Relaxed point defects in GeSb4Te7 (P-3m1)

Each is one defect in a periodic cell, named by the atoms that it adds and removes. Nearby atoms may have rearranged, and its site needn't be the most stable one. Unless it was free, the lattice is the bulk crystal's, which may come from another functional.

One interstitial Mg atom (Ge7MgSb28Te49, charge +2), relaxed in r2SCAN+rVV10:
85
Lattice="-8.5407 -7.3964 0 2.1352 -11.0947 0 -2.1352 -3.6982 24.0549" pbc="T T T"
Te -6.417 -13.558 1.622
Te -2.159 -13.539 1.598
Te -4.291 -9.853 1.627
Te -0.016 -9.847 1.638
Te -6.432 -6.165 1.594
Te -2.147 -6.156 1.605
Te -0.023 -2.457 1.623
Sb -4.282 -4.925 3.407
Sb -6.44 -16.073 3.599
Sb -0.055 -12.267 3.587
Sb -4.256 -12.244 3.609
Sb -6.512 -8.645 3.593
Sb -2.098 -8.603 3.594
Sb 0.03 -4.995 3.591
Te -6.473 -18.486 5.331
Te -4.307 -14.766 5.295
Te -6.454 -11.082 5.313
Te -2.172 -11.042 5.329
Te -4.32 -7.385 5.284
Te -0.018 -7.398 5.333
Te -2.166 -3.682 5.278
Mg -4.285 -4.921 6.855
Te -6.416 -13.547 8.396
Te -4.252 -9.895 8.393
Te 0.017 -9.861 8.418
Te -8.5 -9.849 8.396
Te -2.124 -6.178 8.437
Te -4.259 -17.256 8.458
Te -2.107 -13.562 8.456
Sb -8.531 -12.263 10.128
Sb -4.332 -12.328 10.137
Sb -6.367 -8.67 10.137
Sb -2.166 -8.689 10.137
Sb -6.458 -15.95 10.152
Sb 0.082 -12.291 10.152
Sb -4.277 -4.912 10.325
Te -6.389 -18.489 12.091
Te -4.289 -14.785 12.119
Te -6.416 -11.097 12.072
Te -2.141 -11.106 12.091
Te -4.271 -7.41 12.118
Te -0.02 -7.381 12.094
Te -2.127 -3.685 12.121
Sb -0.005 -9.868 14.024
Sb -4.264 -17.265 14.093
Sb -6.445 -13.582 14.109
Sb -2.138 -13.564 14.089
Sb -4.249 -9.886 14.088
Sb -8.541 -9.842 14.096
Sb -2.149 -6.168 14.091
Te -6.435 -16.025 15.77
Te -2.168 -16.013 15.79
Te -8.573 -12.32 15.783
Te -4.3 -12.324 15.782
Te -0.014 -12.31 15.765
Te -6.421 -8.625 15.778
Te -2.151 -8.633 15.768
Te -6.387 -18.495 18.657
Te -8.528 -14.798 18.661
Te -4.258 -14.793 18.653
Te -6.387 -11.106 18.653
Te -2.113 -11.105 18.651
Te -4.252 -7.404 18.658
Te -2.112 -3.7 18.65
Sb -8.562 -17.25 20.331
Sb -4.286 -17.244 20.331
Sb -6.408 -13.549 20.341
Sb -2.146 -13.545 20.333
Sb -8.536 -9.859 20.325
Sb -4.269 -9.837 20.329
Sb -2.136 -6.135 20.334
Te -8.545 -19.726 22.343
Te -6.414 -16.02 22.34
Te -2.147 -16.024 22.343
Te -8.548 -12.332 22.34
Te -4.274 -12.326 22.331
Te -6.4 -8.633 22.334
Te -2.141 -8.625 22.337
Ge -4.327 -14.75 23.95
Ge -2.088 -11.052 23.945
Ge -6.417 -18.485 23.972
Ge -8.55 -14.78 24.021
Ge -6.419 -11.081 23.979
Ge -4.298 -7.38 23.976
Ge -2.164 -3.73 23.962

One interstitial Mg atom (Ge7MgSb28Te49), loosely relaxed in r2SCAN+rVV10:
85
Lattice="-8.5407 -7.3964 0 2.1352 -11.0947 0 -2.1352 -3.6982 24.0549" pbc="T T T"
Te -2.166 -13.557 1.596
Te -6.448 -13.533 1.59
Te -0.031 -9.863 1.607
Te -4.279 -9.811 1.56
Te -6.436 -6.155 1.592
Te -2.164 -6.157 1.611
Te -0.022 -2.472 1.598
Sb -6.434 -15.889 3.503
Sb -0.15 -12.407 3.525
Sb -4.316 -12.276 3.54
Sb -6.396 -8.642 3.553
Sb -2.156 -8.62 3.633
Sb -4.327 -4.939 3.605
Sb -0.045 -4.91 3.634
Te -6.447 -18.477 5.129
Te -4.338 -14.66 5.221
Te -6.451 -11.082 5.298
Te -2.199 -11.102 5.293
Te -4.328 -7.383 5.324
Te -0.038 -7.378 5.319
Te -2.226 -3.704 5.31
Mg -5.823 -18.528 7.82
Te -4.104 -16.448 8.153
Te -8.588 -10.132 8.495
Te -4.285 -9.919 8.48
Te 0.169 -9.932 8.467
Te -2.117 -6.21 8.527
Te -6.462 -13.535 8.559
Te -2.012 -13.483 8.557
Sb -6.496 -8.776 9.987
Sb -6.299 -15.949 10.181
Sb -4.244 -12.319 10.24
Sb -4.215 -4.871 10.219
Sb -8.577 -12.517 10.34
Sb 0.013 -12.314 10.28
Sb -2.277 -8.595 10.315
Te -4.322 -7.443 12.089
Te -6.331 -18.53 12.217
Te -8.517 -14.932 12.173
Te -4.23 -14.819 12.201
Te -6.409 -11.152 12.195
Te -2.101 -11.129 12.156
Te -2.124 -3.719 12.231
Sb -6.397 -13.468 14.062
Sb -8.529 -9.864 14.143
Sb 0.09 -9.925 14.136
Sb -2.133 -6.224 14.134
Sb -4.325 -17.24 14.155
Sb -2.095 -13.591 14.187
Sb -4.245 -9.877 14.17
Te -6.409 -16.092 15.847
Te -8.558 -12.389 15.804
Te -4.298 -12.354 15.836
Te -6.368 -8.677 15.829
Te -2.113 -8.689 15.837
Te -4.258 -4.966 15.83
Te 0.003 -12.386 15.891
Te -6.37 -18.514 18.627
Te -8.52 -14.814 18.634
Te -4.25 -14.807 18.616
Te -6.393 -11.113 18.64
Te -2.122 -11.116 18.642
Te -4.242 -7.409 18.648
Te -2.11 -3.734 18.643
Sb -8.539 -17.251 20.326
Sb -4.27 -17.248 20.34
Sb -6.422 -13.55 20.332
Sb -2.158 -13.565 20.305
Sb -4.28 -9.857 20.343
Sb -8.548 -9.845 20.327
Sb -2.14 -6.162 20.344
Te -8.553 -19.74 22.329
Te -6.411 -16.033 22.322
Te -2.149 -16.033 22.334
Te -8.541 -12.329 22.326
Te -4.275 -12.326 22.323
Te -6.421 -8.625 22.328
Te -2.136 -8.646 22.337
Ge -6.492 -18.514 23.928
Ge -8.556 -14.717 23.942
Ge -4.28 -14.78 23.968
Ge -0.036 -14.784 24.005
Ge -6.409 -11.068 23.998
Ge -2.19 -11.087 23.987
Ge -4.279 -7.397 23.972

One interstitial C atom (CGe7Sb28Te49, charge +2), loosely relaxed in r2SCAN+rVV10:
85
Lattice="-8.5407 -7.3964 0 2.1352 -11.0947 0 -2.1352 -3.6982 24.0549" pbc="T T T"
Ge -4.258 -7.388 0.03
Te -6.391 -6.179 1.642
Te -2.158 -6.166 1.648
Te -6.414 -13.542 1.659
Te -2.112 -13.498 1.722
Te -4.293 -9.911 1.682
Te -0.034 -9.854 1.66
Te -0.036 -2.454 1.657
Sb -6.406 -16.005 3.601
Sb -6.437 -8.67 3.634
Sb -2.046 -8.682 3.595
Sb -4.25 -4.912 3.597
Sb -0.006 -12.389 3.667
Sb -4.293 -12.273 3.663
Sb 0.001 -4.965 3.651
Te -6.455 -11.086 5.348
Te -2.171 -11.077 5.327
Te -0.032 -7.405 5.335
Te -2.173 -3.691 5.34
Te -6.228 -18.34 5.443
Te -4.296 -15.028 5.446
Te -4.495 -7.256 5.448
C -6.403 -6.17 6.123
Te -8.519 -9.866 8.35
Te -6.399 -13.565 8.354
Te -2.09 -13.545 8.36
Te -4.258 -9.892 8.357
Te -0.008 -9.844 8.355
Te -6.374 -6.164 8.355
Te -2.11 -6.149 8.358
Sb -8.536 -12.316 10.043
Sb -6.512 -15.96 10.116
Sb -4.272 -12.335 10.062
Sb 0.016 -12.29 10.062
Sb -6.396 -8.754 10.096
Sb -2.153 -8.62 10.067
Sb -4.156 -4.842 10.102
Te -6.405 -11.085 12.013
Te -2.14 -11.09 12.041
Te -0.006 -7.388 12.015
Te -2.141 -3.69 12.02
Te -6.405 -18.488 12.055
Te -4.285 -14.783 12.057
Te -4.273 -7.394 12.059
Sb -4.276 -17.265 13.986
Sb -2.158 -13.567 13.996
Sb -4.255 -9.853 13.989
Sb 0.008 -9.893 13.978
Sb -8.526 -9.849 14.048
Sb -6.403 -13.602 14.065
Sb -2.171 -6.166 14.061
Te -6.439 -16.023 15.722
Te -2.17 -16.021 15.722
Te -8.569 -12.311 15.737
Te -4.289 -12.324 15.714
Te -0.021 -12.307 15.704
Te -6.44 -8.611 15.716
Te -2.162 -8.624 15.706
Te -2.102 -3.698 18.643
Te -6.389 -18.499 18.693
Te -8.512 -14.807 18.656
Te -4.234 -14.82 18.669
Te -6.385 -11.092 18.683
Te -2.112 -11.098 18.681
Te -4.24 -7.415 18.665
Sb -6.394 -13.564 20.345
Sb -2.112 -6.148 20.321
Sb -8.529 -17.258 20.375
Sb -4.253 -17.262 20.375
Sb -2.141 -13.563 20.355
Sb -8.534 -9.878 20.369
Sb -4.257 -9.861 20.384
Te -8.544 -19.711 22.387
Te -6.39 -16.036 22.376
Te -2.123 -16.038 22.39
Te -8.526 -12.339 22.389
Te -4.258 -12.336 22.359
Te -6.41 -8.661 22.389
Te -2.157 -8.605 22.376
Ge -6.439 -18.536 23.973
Ge -8.539 -14.832 24.012
Ge -4.237 -14.807 23.972
Ge -10.627 -11.131 24.009
Ge -2.128 -11.088 23.985
Ge -4.251 -7.412 24.047

One interstitial C atom (CGe7Sb28Te49, charge +4), relaxed in r2SCAN+rVV10:
85
Lattice="-8.5407 -7.3964 0 2.1352 -11.0947 0 -2.1352 -3.6982 24.0549" pbc="T T T"
Te -6.401 -6.196 1.628
Te -6.413 -13.564 1.668
Te -2.116 -13.516 1.733
Te -4.297 -9.881 1.723
Te -0.012 -9.858 1.693
Te -2.171 -6.156 1.67
Te -0.025 -2.468 1.667
Sb -6.409 -15.981 3.57
Sb -0.098 -12.412 3.599
Sb -4.312 -12.189 3.592
Sb -6.481 -8.701 3.618
Sb -1.996 -8.692 3.575
Sb -4.228 -4.923 3.59
Sb -0.016 -4.953 3.713
Te -2.174 -11.079 5.316
Te -0.002 -7.422 5.337
Te -6.463 -11.071 5.37
Te -2.197 -3.711 5.35
Te -6.207 -18.312 5.462
Te -4.288 -15.071 5.47
Te -4.565 -7.245 5.477
C -6.427 -6.157 6.097
Te -8.533 -9.862 8.345
Te -6.359 -6.166 8.306
Te -6.398 -13.556 8.353
Te -2.082 -13.543 8.377
Te -4.249 -9.908 8.368
Te -0.01 -9.838 8.371
Te -2.11 -6.144 8.369
Sb -8.532 -12.314 10.036
Sb -6.512 -15.953 10.101
Sb -4.275 -12.334 10.077
Sb 0.018 -12.283 10.076
Sb -6.393 -8.77 10.066
Sb -2.152 -8.603 10.094
Sb -4.131 -4.821 10.119
Te -8.525 -14.787 11.993
Te -6.406 -11.054 12
Te -2.144 -3.707 12.012
Te -6.394 -18.493 12.073
Te -4.279 -14.787 12.081
Te -2.141 -11.094 12.053
Te -4.269 -7.397 12.077
Sb -4.273 -17.26 13.999
Sb -2.161 -13.561 13.999
Sb 0.014 -9.898 13.959
Sb -4.246 -9.838 13.989
Sb -6.387 -13.601 14.092
Sb -8.518 -9.827 14.086
Sb -2.167 -6.168 14.103
Te -6.446 -16.025 15.729
Te -4.275 -12.319 15.725
Te -0.023 -12.295 15.71
Te -6.436 -8.621 15.741
Te -2.157 -8.633 15.716
Te -4.288 -4.93 15.738
Te -8.552 -12.313 15.771
Te -4.245 -14.828 18.624
Te -6.393 -18.504 18.681
Te -8.519 -14.823 18.686
Te -6.353 -11.118 18.701
Te -2.118 -11.097 18.668
Te -4.236 -7.419 18.666
Te -2.105 -3.689 18.65
Sb -8.535 -17.288 20.348
Sb -4.234 -17.25 20.321
Sb -6.382 -13.589 20.346
Sb -2.172 -13.566 20.308
Sb -8.529 -9.863 20.34
Sb -2.105 -6.135 20.315
Sb -4.257 -9.845 20.369
Te -8.569 -19.752 22.401
Te -6.395 -16.051 22.416
Te -2.144 -16.029 22.397
Te -8.518 -12.359 22.388
Te -4.257 -12.351 22.382
Te -6.411 -8.641 22.383
Te -2.114 -8.611 22.393
Ge -4.246 -14.815 23.928
Ge -6.513 -18.566 23.965
Ge -8.524 -14.799 23.999
Ge -10.598 -11.171 24.008
Ge -2.124 -11.07 23.958
Ge -6.397 -10.998 24.033
Ge -4.233 -7.428 23.994

One interstitial C atom (CGe7Sb28Te49, atomic moments summing to 1.1 μB), relaxed in r2SCAN+rVV10:
85
Lattice="-8.5407 -7.3964 0 2.1352 -11.0947 0 -2.1352 -3.6982 24.0549" pbc="T T T"
Ge -4.258 -14.795 0.037
Ge -6.407 -11.107 0.045
Ge -2.137 -11.083 0.061
Ge -8.529 -7.398 0.057
Ge -4.261 -7.396 0.055
Ge 0.007 -7.394 0.056
Ge -2.128 -3.692 0.053
Te -6.41 -13.556 1.717
Te -2.138 -13.542 1.714
Te -4.277 -9.849 1.712
Te -0.002 -9.849 1.717
Te -6.404 -6.154 1.707
Te -2.137 -6.148 1.711
Te -0.003 -2.458 1.715
Sb -6.409 -16.029 3.715
Sb -4.278 -12.321 3.709
Sb -0.002 -12.326 3.716
Sb -6.416 -8.627 3.717
Sb -2.146 -8.63 3.701
Sb -4.28 -4.923 3.707
Sb -0.002 -4.932 3.716
Te -6.429 -18.474 5.421
Te -4.296 -14.766 5.406
Te -6.439 -11.071 5.416
Te -2.167 -11.065 5.407
Te -4.301 -7.368 5.404
Te -0.029 -7.384 5.409
Te -2.169 -3.682 5.411
Te -6.385 -13.554 8.229
Te -2.083 -13.514 8.239
Te -6.364 -6.154 8.246
Te -2.076 -6.187 8.244
Te 0.051 -9.854 8.283
Te -8.524 -9.846 8.292
Te -4.244 -9.799 8.257
Sb -4.267 -12.268 9.835
Sb -6.377 -16.022 9.944
Sb -4.221 -4.94 9.9
Sb -8.53 -12.309 9.987
Sb 0.037 -12.272 9.994
Sb -6.403 -8.611 10.032
Sb -2.13 -8.57 10.051
Te -4.178 -14.732 11.828
Te -6.416 -11.054 11.895
Te -4.234 -7.365 11.89
Te -2.114 -3.697 11.946
Te -6.416 -18.453 11.992
Te -8.508 -14.811 11.956
Te -2.188 -11.068 11.974
Sb -4.267 -16.97 13.87
Sb -6.165 -13.695 13.876
Sb -2.087 -13.561 13.933
Sb -0.185 -9.957 13.924
Sb -8.489 -9.888 13.912
Sb -2.047 -6.146 13.922
Sb -4.381 -9.787 13.963
C -5.674 -15.596 14.797
Te -8.45 -12.406 15.611
Te -0.057 -12.365 15.623
Te -4.255 -12.285 15.627
Te -2.262 -8.619 15.626
Te -6.511 -8.48 15.621
Te -4.216 -4.873 15.628
Te -6.944 -16.326 16.196
Te -4.247 -14.81 18.713
Te -6.363 -11.091 18.722
Te -2.086 -11.095 18.728
Te -4.228 -7.385 18.739
Te -2.081 -3.711 18.734
Te -6.343 -18.571 18.798
Te -8.561 -14.75 18.78
Sb -2.119 -13.55 20.412
Sb -6.374 -13.541 20.425
Sb -4.253 -9.855 20.414
Sb -8.527 -17.246 20.456
Sb -4.239 -17.249 20.452
Sb -8.522 -9.894 20.47
Sb -2.145 -6.134 20.471
Te -8.531 -19.724 22.425
Te -6.389 -16.022 22.431
Te -4.251 -12.325 22.416
Te -6.384 -8.632 22.432
Te -2.127 -8.629 22.434
Te -2.136 -16.008 22.451
Te -8.528 -12.348 22.458

One interstitial C atom (CGe7Sb28Te49, charge +1, atomic moments summing to 0.5 μB), loosely relaxed in r2SCAN+rVV10:
85
Lattice="-8.5407 -7.3964 0 2.1352 -11.0947 0 -2.1352 -3.6982 24.0549" pbc="T T T"
Ge -4.251 -7.528 0.013
Te -6.403 -13.528 1.633
Te -4.256 -9.883 1.625
Te -0.008 -9.837 1.619
Te -6.391 -6.157 1.617
Te -2.138 -6.16 1.616
Te -0.026 -2.448 1.634
Te -2.088 -13.492 1.702
Sb -6.404 -16.032 3.574
Sb -0.091 -12.441 3.595
Sb -6.413 -8.716 3.582
Sb -4.289 -4.983 3.622
Sb -0.018 -4.999 3.596
Sb -2.157 -8.661 3.68
Sb -4.325 -12.411 3.789
Te -6.456 -11.089 5.339
Te -2.185 -11.09 5.341
Te -0.041 -7.394 5.319
Te -2.182 -3.693 5.312
Te -6.19 -18.344 5.444
Te -4.483 -7.302 5.444
Te -4.304 -15.05 5.462
C -6.451 -6.266 6.172
Te -4.284 -17.282 8.367
Te -6.389 -13.554 8.372
Te -2.091 -13.526 8.374
Te -8.518 -9.851 8.363
Te -4.26 -9.877 8.371
Te -0.01 -9.822 8.371
Te -2.108 -6.135 8.364
Sb -6.512 -15.962 10.14
Sb -8.534 -12.309 10.059
Sb -4.275 -12.327 10.088
Sb 0.013 -12.277 10.08
Sb -6.405 -8.724 10.105
Sb -2.161 -8.607 10.089
Sb -4.155 -4.833 10.111
Te -8.544 -14.768 12.046
Te -6.405 -11.081 12.044
Te -2.152 -3.682 12.02
Te -6.412 -18.473 12.081
Te -4.285 -14.771 12.079
Te -2.138 -11.069 12.063
Te -4.275 -7.373 12.077
Sb -4.282 -17.251 14.023
Sb -2.167 -13.557 14.024
Sb 0.007 -9.878 14.015
Sb -4.259 -9.842 14.007
Sb -6.405 -13.585 14.088
Sb -8.532 -9.839 14.086
Sb -2.173 -6.165 14.087
Te -4.283 -12.302 15.736
Te -0.025 -12.294 15.737
Te -6.44 -8.608 15.74
Te -2.174 -8.606 15.741
Te -6.437 -16.012 15.755
Te -2.172 -15.995 15.755
Te -8.572 -12.295 15.77
Te -8.497 -14.788 18.642
Te -4.232 -14.787 18.649
Te -2.077 -3.693 18.634
Te -6.358 -18.479 18.676
Te -6.35 -11.078 18.655
Te -2.084 -11.08 18.657
Te -4.228 -7.387 18.652
Sb -8.521 -17.247 20.345
Sb -6.398 -13.563 20.347
Sb -2.138 -13.592 20.309
Sb -4.237 -9.868 20.347
Sb -2.11 -6.16 20.335
Sb -4.25 -17.288 20.364
Sb -8.511 -9.888 20.357
Te -8.517 -19.702 22.341
Te -6.374 -16.012 22.347
Te -2.103 -16.005 22.342
Te -8.514 -12.309 22.342
Te -4.244 -12.318 22.324
Te -6.391 -8.619 22.34
Te -2.119 -8.595 22.342
Ge -6.44 -18.594 23.907
Ge -8.513 -14.845 23.993
Ge -4.237 -14.802 23.982
Ge -0.031 -14.804 24.028
Ge -2.132 -11.117 23.998
Ge -4.262 -7.444 24.024

One interstitial C atom (CGe7Sb28Te49, charge +3, atomic moments summing to 0.5 μB), relaxed in r2SCAN+rVV10:
85
Lattice="-8.5407 -7.3964 0 2.1352 -11.0947 0 -2.1352 -3.6982 24.0549" pbc="T T T"
Ge -2.142 -3.739 0.011
Te -2.158 -13.586 1.636
Te -6.422 -6.209 1.625
Te -6.399 -13.579 1.681
Te -4.276 -9.901 1.661
Te 0.012 -9.877 1.706
Te -2.154 -6.189 1.657
Te -0.038 -2.487 1.651
Sb -4.319 -5.111 3.482
Sb 0.148 -5.139 3.525
Sb -6.562 -16.269 3.56
Sb -0.091 -12.389 3.656
Sb -4.208 -12.322 3.698
Sb -6.461 -8.739 3.675
Sb -2.205 -8.65 3.678
Te -6.431 -11.15 5.346
Te 0 -7.453 5.327
Te -4.352 -7.417 5.344
Te -6.488 -18.556 5.36
Te -2.147 -11.056 5.381
Te -4.032 -14.751 5.53
Te -2.453 -3.686 5.521
C -2.174 -14.409 6.424
Te -2.096 -13.597 8.347
Te -4.233 -17.228 8.378
Te -6.414 -13.501 8.393
Te -8.486 -9.811 8.4
Te -4.239 -9.843 8.389
Te 0.07 -9.822 8.4
Te -2.109 -6.176 8.396
Sb -6.37 -15.944 10.088
Sb -8.573 -12.288 10.11
Sb -6.359 -8.585 10.067
Sb -2.126 -8.618 10.118
Sb -4.254 -4.986 10.115
Sb -4.421 -12.238 10.174
Sb 0.201 -12.182 10.169
Te -6.391 -18.471 12.028
Te -6.391 -11.056 12.038
Te -8.528 -14.762 12.087
Te -4.253 -14.767 12.091
Te -2.131 -11.061 12.111
Te -4.253 -7.378 12.085
Te -2.127 -3.657 12.104
Sb -6.378 -13.57 14.034
Sb -2.143 -13.532 14.045
Sb -0.028 -9.832 14.034
Sb -2.096 -6.13 14.004
Sb -4.214 -17.206 14.141
Sb -4.232 -9.858 14.077
Sb -8.574 -9.84 14.132
Te -8.544 -12.302 15.75
Te -2.132 -8.596 15.744
Te -6.416 -15.981 15.75
Te -2.144 -15.989 15.769
Te -4.297 -12.306 15.765
Te -0.022 -12.292 15.759
Te -6.402 -8.596 15.778
Te -2.114 -11.152 18.639
Te -6.378 -18.521 18.66
Te -8.518 -14.836 18.672
Te -4.243 -14.833 18.672
Te -6.373 -11.14 18.656
Te -4.235 -7.43 18.675
Te -2.094 -3.738 18.658
Sb -8.59 -17.335 20.329
Sb -4.269 -17.336 20.345
Sb -6.399 -13.639 20.343
Sb -2.133 -13.631 20.339
Sb -8.512 -9.916 20.314
Sb -4.261 -9.933 20.333
Sb -2.127 -6.21 20.351
Te -8.535 -19.747 22.385
Te -6.438 -16.059 22.373
Te -2.14 -16.062 22.371
Te -8.53 -12.354 22.364
Te -4.254 -12.368 22.373
Te -6.377 -8.67 22.357
Te -2.13 -8.661 22.357
Ge -6.348 -18.641 23.94
Ge -4.392 -14.933 23.939
Ge -2.095 -11.158 23.937
Ge -8.594 -14.842 24.015
Ge -6.4 -11.207 24.006
Ge -2.142 -3.854 23.977

One interstitial Na atom (Ge7NaSb28Te49, charge +1), relaxed in r2SCAN+rVV10:
85
Lattice="-8.5407 -7.3964 0 2.1352 -11.0947 0 -2.1352 -3.6982 24.0549" pbc="T T T"
Te -6.404 -13.574 1.585
Te -2.148 -13.574 1.592
Te -4.294 -9.861 1.583
Te -0.02 -9.869 1.571
Te -6.427 -6.169 1.594
Te -2.156 -6.175 1.595
Te -0.023 -2.487 1.585
Sb -4.287 -4.964 3.424
Sb -6.46 -16.069 3.574
Sb -4.273 -12.306 3.583
Sb -0.02 -12.309 3.569
Sb -6.473 -8.674 3.566
Sb -2.128 -8.665 3.565
Sb 0.018 -4.987 3.572
Te -4.4 -14.745 5.235
Te -4.32 -7.483 5.212
Te -2.079 -3.654 5.217
Te -6.455 -18.489 5.292
Te -6.444 -11.097 5.287
Te -2.166 -11.09 5.293
Te -0.05 -7.408 5.29
Na -4.278 -4.926 6.865
Te -6.37 -13.563 8.437
Te -8.494 -9.876 8.435
Te -4.242 -9.877 8.436
Te 0.038 -9.868 8.446
Te -4.324 -17.313 8.523
Te -2.099 -13.474 8.516
Te -2.028 -6.219 8.504
Sb -6.43 -15.993 10.167
Sb -8.494 -12.302 10.156
Sb -4.289 -12.307 10.159
Sb 0.064 -12.294 10.164
Sb -6.388 -8.67 10.164
Sb -2.128 -8.668 10.155
Sb -4.264 -4.919 10.303
Te -6.377 -18.489 12.131
Te -8.542 -14.792 12.131
Te -4.27 -14.796 12.121
Te -6.392 -11.105 12.139
Te -2.122 -11.112 12.131
Te -4.257 -7.407 12.116
Te -2.117 -3.701 12.12
Sb -4.252 -17.274 14.1
Sb -6.421 -13.581 14.123
Sb -2.118 -13.582 14.102
Sb -8.52 -9.857 14.118
Sb -4.245 -9.897 14.109
Sb 0.016 -9.874 14.073
Sb -2.128 -6.18 14.101
Te -6.411 -16.03 15.795
Te -8.559 -12.323 15.81
Te -4.272 -12.332 15.799
Te -0.008 -12.324 15.795
Te -6.412 -8.632 15.803
Te -2.14 -8.636 15.793
Te -4.28 -4.935 15.804
Te -6.39 -18.519 18.625
Te -8.511 -14.822 18.626
Te -4.246 -14.821 18.63
Te -6.374 -11.123 18.624
Te -2.101 -11.123 18.623
Te -4.248 -7.423 18.624
Te -2.106 -3.73 18.63
Sb -8.545 -17.28 20.318
Sb -4.286 -17.285 20.311
Sb -6.399 -13.581 20.323
Sb -2.135 -13.577 20.319
Sb -8.526 -9.892 20.313
Sb -4.266 -9.872 20.318
Sb -2.125 -6.185 20.32
Te -8.536 -19.748 22.319
Te -6.406 -16.043 22.318
Te -2.138 -16.048 22.318
Te -8.548 -12.342 22.317
Te -4.269 -12.346 22.326
Te -2.137 -8.654 22.321
Te -6.398 -8.648 22.315
Ge -2.095 -11.117 23.948
Ge -2.173 -3.764 23.948
Ge -6.407 -18.513 23.979
Ge -8.547 -14.822 23.995
Ge -4.302 -14.791 23.954
Ge -6.423 -11.119 23.974
Ge -4.281 -7.416 23.971

One interstitial Co atom (CoGe7Sb28Te49, charge +3), relaxed in r2SCAN+rVV10:
85
Lattice="-8.5407 -7.3964 0 2.1352 -11.0947 0 -2.1352 -3.6982 24.0549" pbc="T T T"
Ge -6.373 -11.1 0.074
Te -6.409 -13.567 1.722
Te -2.151 -13.522 1.665
Te -4.248 -9.897 1.743
Te -6.417 -6.188 1.659
Te -2.097 -6.17 1.681
Te -0.01 -9.87 1.806
Te 0.045 -2.43 1.755
Sb -4.248 -4.947 3.51
Sb -6.385 -16.122 3.722
Sb -4.208 -12.272 3.73
Sb -0.071 -12.323 3.708
Sb -6.498 -8.649 3.703
Sb -2.06 -8.578 3.713
Sb 0.048 -5.036 3.684
Te -6.461 -18.521 5.419
Te -6.422 -11.094 5.392
Te -2.142 -11.042 5.414
Te 0.048 -7.413 5.414
Te -4.297 -7.189 5.443
Te -2.297 -3.809 5.449
Te -4.117 -14.887 5.465
Co -4.295 -4.921 6.864
Te -4.12 -17.147 8.282
Te -2.133 -13.754 8.272
Te -6.472 -13.542 8.292
Te -4.255 -9.903 8.29
Te 0.008 -9.857 8.318
Te -8.497 -9.834 8.293
Te -2.286 -6.074 8.284
Sb -6.454 -15.931 10.023
Sb -4.354 -12.369 9.99
Sb 0.081 -12.305 10.02
Sb -8.575 -12.241 10.003
Sb -6.34 -8.661 10.004
Sb -2.192 -8.671 10.009
Sb -4.298 -4.909 10.226
Te -6.434 -18.52 11.931
Te -6.405 -11.079 11.886
Te -4.323 -14.779 12.029
Te -2.167 -11.079 11.958
Te -4.27 -7.431 12.038
Te -0.006 -7.375 11.974
Te -2.121 -3.665 12.05
Sb -0.023 -9.868 13.886
Sb -4.277 -17.27 14
Sb -6.451 -13.588 14.033
Sb -2.151 -13.549 13.997
Sb -4.254 -9.879 14.004
Sb -8.556 -9.844 14.021
Sb -2.153 -6.166 13.99
Te -6.454 -16.027 15.68
Te -2.206 -16.019 15.687
Te -8.585 -12.311 15.712
Te -4.312 -12.328 15.717
Te -0.013 -12.3 15.68
Te -6.408 -8.615 15.711
Te -2.144 -8.647 15.672
Te -6.364 -18.499 18.689
Te -8.52 -14.808 18.713
Te -4.241 -14.8 18.692
Te -6.373 -11.103 18.697
Te -2.1 -11.111 18.688
Te -4.225 -7.395 18.715
Te -2.086 -3.7 18.675
Sb -8.551 -17.276 20.379
Sb -4.257 -17.238 20.387
Sb -6.377 -13.561 20.391
Sb -2.134 -13.55 20.391
Sb -8.524 -9.868 20.352
Sb -4.245 -9.863 20.398
Sb -2.122 -6.145 20.378
Te -8.522 -19.74 22.42
Te -6.399 -16.026 22.421
Te -2.136 -16.031 22.416
Te -8.522 -12.335 22.424
Te -4.246 -12.334 22.396
Te -6.365 -8.641 22.424
Te -2.117 -8.622 22.415
Ge -6.392 -18.51 24.049
Ge -4.318 -14.803 24.038
Ge -10.643 -11.151 24.042
Ge -6.419 -11.11 24.044
Ge -2.057 -11.06 24.02
Ge -4.29 -7.41 24.031
